Relaxed structures: AlP0.0625Sb0.9375/Al0.3125Ga0.6875Sb on GaSb(001)

Each layer is strained to the substrate's lattice, and an alloy is one quasirandom cell.

A superlattice of the two layers (Al33Ga15P2Sb46), relaxed in r2SCAN:
96
Lattice="8.6394 0 0 0 8.6394 0 0 0 36.8115" pbc="T T T"
Al 0.016 4.319 0.741
Al 4.304 4.319 0.743
Al 0.168 8.637 0.876
Al 4.153 8.636 0.882
Sb 2.16 4.323 2.296
Sb 6.481 4.32 2.269
P 2.159 8.638 2.292
Sb 6.481 8.639 2.256
Al 2.16 2.007 3.687
Al 2.16 6.634 3.691
Al 6.481 2.15 3.805
Al 6.481 6.489 3.806
Sb 0.03 2.137 5.302
Sb 4.291 2.136 5.301
Sb 0.029 6.504 5.303
Sb 4.291 6.504 5.302
Al 0.022 4.32 6.842
Al 4.299 4.32 6.841
Al 0 0.001 6.875
Al 4.321 0.001 6.875
Sb 2.16 0.001 8.415
Sb 6.48 0.001 8.417
Sb 2.16 4.32 8.413
Sb 6.48 4.32 8.416
Al 6.48 2.138 9.989
Al 2.16 2.16 9.956
Al 2.16 6.48 9.956
Al 6.48 6.503 9.989
Sb 0.024 2.129 11.529
Sb 4.297 2.13 11.527
Sb 0.024 6.511 11.529
Sb 4.297 6.511 11.528
Al 0.009 4.32 13.021
Al 4.313 4.32 13.02
Al 0.153 0.001 13.147
Al 4.166 0.001 13.143
P 2.163 0.001 14.541
Sb 6.476 0.001 14.542
Sb 2.162 4.319 14.563
Sb 6.48 4.32 14.556
Al 2.164 2.001 15.949
Al 2.165 6.639 15.944
Al 6.478 2.151 16.091
Al 6.478 6.489 16.09
Sb 0.041 2.127 17.568
Sb 4.283 2.134 17.577
Sb 0.044 6.513 17.563
Sb 4.28 6.506 17.573
Al 0.04 4.323 19.082
Ga 4.27 4.322 19.09
Al 0.006 8.637 19.152
Al 4.314 8.637 19.156
Sb 6.47 4.325 20.597
Sb 2.159 0 20.707
Sb 2.161 4.319 20.686
Sb 6.48 8.632 20.685
Ga 2.163 2.165 22.228
Al 6.476 2.178 22.195
Ga 2.163 6.475 22.224
Ga 6.475 6.458 22.192
Sb 4.328 6.472 23.743
Sb 8.63 6.47 23.739
Sb 0 2.169 23.751
Sb 4.319 2.166 23.754
Ga 4.32 4.324 25.285
Ga 8.638 4.324 25.284
Ga 4.323 8.635 25.276
Ga 8.636 8.635 25.274
Sb 6.477 0 26.817
Sb 2.159 4.328 26.81
Sb 6.479 4.32 26.814
Sb 2.162 8.629 26.812
Ga 6.475 2.164 28.348
Ga 6.477 6.475 28.347
Al 2.16 2.165 28.358
Ga 2.163 6.472 28.352
Sb 4.332 2.174 29.903
Sb 8.624 2.167 29.895
Sb 4.323 6.467 29.891
Sb 8.636 6.474 29.882
Al 4.324 8.636 31.432
Al 8.636 8.635 31.428
Ga 4.335 4.326 31.458
Al 8.619 4.326 31.453
Sb 2.16 0 32.967
Sb 2.165 4.32 32.971
Sb 6.471 4.331 33.048
Sb 6.48 8.631 32.979
Ga 2.164 2.159 34.5
Ga 2.164 6.48 34.498
Al 6.477 2.121 34.565
Ga 6.476 6.52 34.568
Sb 0.041 2.121 36.073
Sb 4.28 2.118 36.079
Sb 0.036 6.514 36.068
Sb 4.284 6.516 36.074
